Relaxed surfaces of ReZr7N8 (Fm-3m)

Miller indices refer to the conventional cell with roughly a = 9.0 Å. A slab's termination, or an adsorbate's site, needn't be the most stable one. Unless it was free, the lattice is the bulk crystal's, which may come from another functional.

A (100) slab (16 N, 2 Re and 14 Zr atoms), relaxed in r2SCAN with the first 16 atoms held:
32
Lattice="6.4311 0 0 0 6.4311 0 0 0 21.8416" pbc="T T F"
N 0 0 9.794
N 3.216 0 9.774
Zr 1.608 1.608 9.774
Zr 4.823 1.608 9.774
N 0 3.216 9.774
N 3.216 3.216 9.753
Zr 1.608 4.823 9.774
Zr 4.823 4.823 9.774
Zr 0 0 12.047
Zr 3.216 0 12.047
N 1.593 1.593 12.047
N 4.838 1.593 12.047
Zr 0 3.216 12.047
Re 3.216 3.216 12.047
N 1.593 4.838 12.047
N 4.838 4.838 12.047
N 1.624 1.624 7.447
N 4.807 1.624 7.447
N 1.624 4.807 7.447
N 4.807 4.807 7.447
Zr 3.216 0 7.587
Zr 0 3.216 7.587
Zr 3.216 3.216 7.562
Re 0 0 7.744
Zr 1.621 1.621 14.199
Zr 4.81 1.621 14.199
Zr 1.621 4.81 14.199
Zr 4.81 4.81 14.199
N 0 0 14.316
N 3.216 0 14.377
N 0 3.216 14.377
N 3.216 3.216 14.421

A (100) slab (16 N, 2 Re and 14 Zr atoms), relaxed in r2SCAN with the first 16 atoms held:
32
Lattice="6.4311 0 0 0 6.4311 0 0 0 21.8416" pbc="T T F"
N 1.624 1.624 6.197
N 4.807 1.624 6.197
N 1.624 4.807 6.197
N 4.807 4.807 6.197
Zr 3.216 0 6.337
Zr 0 3.216 6.337
Zr 3.216 3.216 6.312
Re 0 0 6.494
N 0 0 8.544
N 3.216 0 8.524
Zr 1.608 1.608 8.524
Zr 4.823 1.608 8.524
N 0 3.216 8.524
N 3.216 3.216 8.503
Zr 1.608 4.823 8.524
Zr 4.823 4.823 8.524
Zr 0 0 10.762
Zr 3.216 0 10.761
N 1.623 1.623 10.843
N 4.808 1.623 10.843
Zr 0 3.216 10.761
N 1.623 4.808 10.843
N 4.808 4.808 10.843
Re 3.216 3.216 11.019
N 0 0 13.035
Zr 1.628 1.628 12.981
Zr 4.803 1.628 12.981
Zr 1.628 4.803 12.981
Zr 4.803 4.803 12.981
N 3.216 0 13.131
N 0 3.216 13.131
N 3.216 3.216 13.291

A (100) slab (16 N, 2 Re and 14 Zr atoms), relaxed in r2SCAN with the first 16 atoms held:
32
Lattice="6.4311 0 0 0 6.4311 0 0 0 21.8416" pbc="T T F"
N 3.216 0 6.215
N 0 3.216 6.215
N 3.216 3.216 6.17
N 0 0 6.276
Zr 1.621 1.621 6.393
Zr 4.81 1.621 6.393
Zr 1.621 4.81 6.393
Zr 4.81 4.81 6.393
Zr 0 0 8.544
Zr 3.216 0 8.544
N 1.593 1.593 8.544
N 4.838 1.593 8.544
Zr 0 3.216 8.544
Re 3.216 3.216 8.544
N 1.593 4.838 8.544
N 4.838 4.838 8.544
N 0 0 10.732
Zr 1.593 1.593 10.826
Zr 4.838 1.593 10.826
N 3.216 3.216 10.827
Zr 1.593 4.838 10.826
Zr 4.838 4.838 10.826
N 3.216 0 10.911
N 0 3.216 10.911
Re 0 0 12.828
Zr 3.216 0 13.047
Zr 0 3.216 13.047
Zr 3.216 3.216 13.023
N 1.627 1.627 13.15
N 4.804 1.627 13.15
N 1.627 4.804 13.15
N 4.804 4.804 13.15

A (100) slab with H added as an adsorbate (1 H, 16 N, 2 Re and 14 Zr atoms), relaxed in r2SCAN with the first 16 atoms held:
33
Lattice="6.4311 0 0 0 6.4311 0 0 0 21.8416" pbc="T T F"
N 3.216 0 6.215
N 0 3.216 6.215
N 3.216 3.216 6.17
N 0 0 6.276
Zr 1.621 1.621 6.393
Zr 4.81 1.621 6.393
Zr 1.621 4.81 6.393
Zr 4.81 4.81 6.393
Zr 0 0 8.544
Zr 3.216 0 8.544
N 1.593 1.593 8.544
N 4.838 1.593 8.544
Zr 0 3.216 8.544
Re 3.216 3.216 8.544
N 1.593 4.838 8.544
N 4.838 4.838 8.544
N 0 6.4 10.708
Zr 1.562 1.554 10.836
Zr 4.869 1.554 10.836
Zr 1.584 4.846 10.801
Zr 4.847 4.846 10.801
N 0 3.211 10.931
N 3.216 3.201 10.868
N 3.216 6.425 10.925
Re 0 0.256 12.975
Zr 3.216 3.19 13.025
N 1.673 1.658 13.145
N 4.758 1.658 13.145
Zr 0 3.143 13.062
N 1.637 4.825 13.079
N 4.794 4.825 13.079
Zr 3.216 6.413 13.051
H 0 0.32 14.655

A (100) slab with N added as an adsorbate (17 N, 2 Re and 14 Zr atoms), relaxed in r2SCAN with the first 16 atoms held:
33
Lattice="6.4311 0 0 0 6.4311 0 0 0 21.8416" pbc="T T F"
N 3.216 0 6.215
N 0 3.216 6.215
N 3.216 3.216 6.17
N 0 0 6.276
Zr 1.621 1.621 6.393
Zr 4.81 1.621 6.393
Zr 1.621 4.81 6.393
Zr 4.81 4.81 6.393
Zr 0 0 8.544
Zr 3.216 0 8.544
N 1.593 1.593 8.544
N 4.838 1.593 8.544
Zr 0 3.216 8.544
Re 3.216 3.216 8.544
N 1.593 4.838 8.544
N 4.838 4.838 8.544
Zr 1.578 1.577 10.786
Zr 4.853 1.577 10.786
Zr 1.578 4.852 10.786
Zr 4.853 4.852 10.786
N 0 -0.001 10.858
N 3.216 -0.001 10.882
N 0 3.215 10.882
N 3.216 3.215 10.944
Zr 3.216 0 13.031
Zr 0 3.214 13.031
N 1.606 1.606 13.109
N 4.825 1.606 13.109
Zr 3.216 3.215 13.051
N 1.607 4.824 13.109
N 4.824 4.824 13.109
Re 0 0 13.492
N 0 6.43 15.138

A (100) slab (16 N, 2 Re and 14 Zr atoms), relaxed in r2SCAN with the first 16 atoms held:
32
Lattice="6.4311 0 0 0 6.4311 0 0 0 21.8416" pbc="T T F"
N 3.216 0 6.215
N 0 3.216 6.215
N 3.216 3.216 6.17
N 0 0 6.276
Zr 1.621 1.621 6.393
Zr 4.81 1.621 6.393
Zr 1.621 4.81 6.393
Zr 4.81 4.81 6.393
Zr 0 0 8.544
Zr 3.216 0 8.544
N 1.593 1.593 8.544
N 4.838 1.593 8.544
Zr 0 3.216 8.544
Re 3.216 3.216 8.544
N 1.593 4.838 8.544
N 4.838 4.838 8.544
Zr 1.586 1.582 10.84
Zr 4.845 1.582 10.84
N 3.216 3.195 10.836
Zr 1.603 4.83 10.798
Zr 4.828 4.83 10.798
N 0 6.378 10.758
N 0 3.229 10.899
N 3.216 6.425 10.904
Re 0 0.343 12.837
Zr 0 3.191 13.045
Zr 3.216 3.173 13.032
Zr 3.216 6.407 13.041
N 1.64 4.839 13.074
N 4.791 4.839 13.074
N 1.639 1.655 13.209
N 4.792 1.655 13.209

A (100) slab with H added as an adsorbate (1 H, 16 N, 2 Re and 14 Zr atoms), relaxed in HSE06+D4 with the first 16 atoms held:
33
Lattice="6.4311 0 0 0 6.4311 0 0 0 21.8416" pbc="T T F"
N 3.216 0 6.215
N 0 3.216 6.215
N 3.216 3.216 6.17
N 0 0 6.276
Zr 1.621 1.621 6.393
Zr 4.81 1.621 6.393
Zr 1.621 4.81 6.393
Zr 4.81 4.81 6.393
Zr 0 0 8.544
Zr 3.216 0 8.544
N 1.593 1.593 8.544
N 4.838 1.593 8.544
Zr 0 3.216 8.544
Re 3.216 3.216 8.544
N 1.593 4.838 8.544
N 4.838 4.838 8.544
N 0 6.399 10.681
Zr 1.554 1.55 10.79
Zr 4.877 1.55 10.79
N 3.216 3.206 10.828
Zr 1.572 4.854 10.767
Zr 4.859 4.854 10.767
N 0 3.209 10.913
N 3.216 6.421 10.908
Re 0 0.271 12.926
Zr 0 3.135 13.011
Zr 3.216 3.188 12.956
N 1.655 4.818 13.024
N 4.776 4.818 13.024
Zr 3.216 6.41 12.997
N 1.683 1.67 13.077
N 4.748 1.67 13.077
H 0 0.358 14.604

A (100) slab (16 N, 2 Re and 14 Zr atoms), relaxed in HSE06+D4 with the first 16 atoms held:
32
Lattice="6.4311 0 0 0 6.4311 0 0 0 21.8416" pbc="T T F"
N 3.216 0 6.215
N 0 3.216 6.215
N 3.216 3.216 6.17
N 0 0 6.276
Zr 1.621 1.621 6.393
Zr 4.81 1.621 6.393
Zr 1.621 4.81 6.393
Zr 4.81 4.81 6.393
Zr 0 0 8.544
Zr 3.216 0 8.544
N 1.593 1.593 8.544
N 4.838 1.593 8.544
Zr 0 3.216 8.544
Re 3.216 3.216 8.544
N 1.593 4.838 8.544
N 4.838 4.838 8.544
N 0 6.366 10.732
Zr 1.582 1.576 10.793
Zr 4.849 1.576 10.793
N 3.216 3.189 10.806
Zr 1.591 4.832 10.759
Zr 4.84 4.832 10.759
N 0 3.219 10.863
N 3.216 6.407 10.868
Re 0 0.363 12.787
Zr 0 3.179 12.98
Zr 3.216 3.168 12.966
N 1.661 4.833 13.016
N 4.77 4.833 13.016
Zr 3.216 6.402 12.972
N 1.646 1.664 13.141
N 4.785 1.664 13.141

A (100) slab with N added as an adsorbate (17 N, 2 Re and 14 Zr atoms), relaxed in HSE06+D4 with the first 16 atoms held:
33
Lattice="6.4311 0 0 0 6.4311 0 0 0 21.8416" pbc="T T F"
N 3.216 0 6.215
N 0 3.216 6.215
N 3.216 3.216 6.17
N 0 0 6.276
Zr 1.621 1.621 6.393
Zr 4.81 1.621 6.393
Zr 1.621 4.81 6.393
Zr 4.81 4.81 6.393
Zr 0 0 8.544
Zr 3.216 0 8.544
N 1.593 1.593 8.544
N 4.838 1.593 8.544
Zr 0 3.216 8.544
Re 3.216 3.216 8.544
N 1.593 4.838 8.544
N 4.838 4.838 8.544
Zr 1.572 1.572 10.741
Zr 4.86 1.572 10.741
Zr 1.572 4.86 10.741
Zr 4.86 4.86 10.741
N 0 0 10.844
N 3.216 0 10.844
N 0 3.216 10.844
N 3.216 3.216 10.895
Zr 3.216 0 12.949
Zr 0 3.215 12.949
N 1.625 1.625 13.042
N 4.806 1.625 13.042
Zr 3.216 3.216 12.97
N 1.625 4.806 13.042
N 4.806 4.806 13.042
Re 0 0 13.384
N 0 0 15.021
